Relaxed crystal structures

Y4ON3 (Pm-3m), relaxed in r2SCAN:
{"group": "Pm-3m", "cell": {"a": 4.864}, "sites": [["Y", "1a", 0, 0, 0], ["Y", "3c", 0, 0.5, 0.5], ["N", "3d", 0.5, 0, 0], ["O", "1b", 0.5, 0.5, 0.5]]}

Y7ThN8 (Fm-3m), relaxed in r2SCAN:
{"group": "Fm-3m", "cell": {"a": 9.873}, "sites": [["Th", "4a", 0, 0, 0], ["Y", "4b", 0.5, 0.5, 0.5], ["Y", "24d", 0, 0.25, 0.25], ["N", "24e", 0.2504, 0, 0], ["N", "8c", 0.25, 0.25, 0.25]]}

Y7HfN8 (Fm-3m), relaxed in r2SCAN:
{"group": "Fm-3m", "cell": {"a": 9.675}, "sites": [["Hf", "4a", 0, 0, 0], ["Y", "4b", 0.5, 0.5, 0.5], ["Y", "24d", 0, 0.25, 0.25], ["N", "24e", 0.2401, 0, 0], ["N", "8c", 0.25, 0.25, 0.25]]}

MgTh2N3 (Immm), relaxed in r2SCAN:
{"group": "Immm", "cell": {"a": 3.962, "b": 3.498, "c": 13.131}, "sites": [["Mg", "2a", 0, 0, 0], ["Th", "4i", 0, 0, 0.3545], ["N", "4i", 0, 0, 0.1727], ["N", "2b", 0.5, 0, 0]]}

Y8ON7 (Fm-3m), relaxed in r2SCAN:
{"group": "Fm-3m", "cell": {"a": 9.759}, "sites": [["O", "4a", 0, 0, 0], ["N", "4b", 0.5, 0.5, 0.5], ["N", "24d", 0, 0.25, 0.25], ["Y", "24e", 0.2526, 0, 0], ["Y", "8c", 0.25, 0.25, 0.25]]}

Y4ThN5 (I4/m), relaxed in r2SCAN:
{"group": "I4/m", "cell": {"a": 7.842, "c": 4.959}, "sites": [["Th", "2a", 0, 0, 0], ["Y", "8h", 0.1964, 0.4013, 0], ["N", "2b", 0, 0, 0.5], ["N", "8h", 0.3014, 0.0989, 0]]}

Y3ZrN4 (Pm-3m), relaxed in r2SCAN:
{"group": "Pm-3m", "cell": {"a": 4.804}, "sites": [["Zr", "1a", 0, 0, 0], ["Y", "3c", 0, 0.5, 0.5], ["N", "3d", 0.5, 0, 0], ["N", "1b", 0.5, 0.5, 0.5]]}

Y8N7F (Fm-3m), relaxed in r2SCAN:
{"group": "Fm-3m", "cell": {"a": 9.782}, "sites": [["F", "4a", 0, 0, 0], ["N", "4b", 0.5, 0.5, 0.5], ["N", "24d", 0, 0.25, 0.25], ["Y", "24e", 0.258, 0, 0], ["Y", "8c", 0.25, 0.25, 0.25]]}

Y15ThN16 (Im-3m), relaxed in r2SCAN:
{"group": "Im-3m", "cell": {"a": 9.831}, "sites": [["Th", "2a", 0, 0, 0], ["Y", "6b", 0, 0.5, 0.5], ["Y", "24h", 0, 0.2523, 0.2523], ["N", "12e", 0.2507, 0, 0], ["N", "12d", 0.25, 0, 0.5], ["N", "8c", 0.25, 0.25, 0.25]]}

Y7ThN8 (P4332), relaxed in r2SCAN:
{"group": "P4_332", "cell": {"a": 9.871}, "sites": [["Th", "4a", 0.125, 0.125, 0.125], ["Y", "4b", 0.625, 0.625, 0.625], ["Y", "12d", 0.125, 0.3772, 0.8728], ["Y", "12d", 0.125, 0.6226, 0.6274], ["N", "8c", 0.375, 0.375, 0.375], ["N", "24e", 0.1253, 0.3756, 0.125]]}

Y7ThN8 (P4/mmm), relaxed in r2SCAN:
{"group": "P4/mmm", "cell": {"a": 6.983, "c": 4.933}, "sites": [["Th", "1a", 0, 0, 0], ["Y", "1c", 0.5, 0.5, 0], ["Y", "2f", 0, 0.5, 0], ["Y", "4k", 0.2546, 0.2546, 0.5], ["N", "1b", 0, 0, 0.5], ["N", "1d", 0.5, 0.5, 0.5], ["N", "2e", 0, 0.5, 0.5], ["N", "4j", 0.2509, 0.2509, 0]]}

Y4ThN5 (C2/m), relaxed in r2SCAN:
{"group": "C2/m", "cell": {"a": 11.621, "b": 3.51, "c": 8.59, "beta": 119.53}, "sites": [["Th", "2a", 0, 0, 0], ["Y", "4i", 0.1962, 0, 0.794], ["Y", "4i", 0.3979, 0, 0.5931], ["N", "2c", 0, 0, 0.5], ["N", "4i", 0.2009, 0, 0.3013], ["N", "4i", 0.3996, 0, 0.1018]]}

Y4ThN5 (R-3m), relaxed in r2SCAN:
{"group": "R-3m", "cell": {"a": 3.504, "c": 42.964}, "sites": [["Th", "3a", 0, 0, 0], ["Y", "6c", 0, 0, 0.1991], ["Y", "6c", 0, 0, 0.4028], ["N", "3b", 0, 0, 0.5], ["N", "6c", 0, 0, 0.1009], ["N", "6c", 0, 0, 0.2985]]}
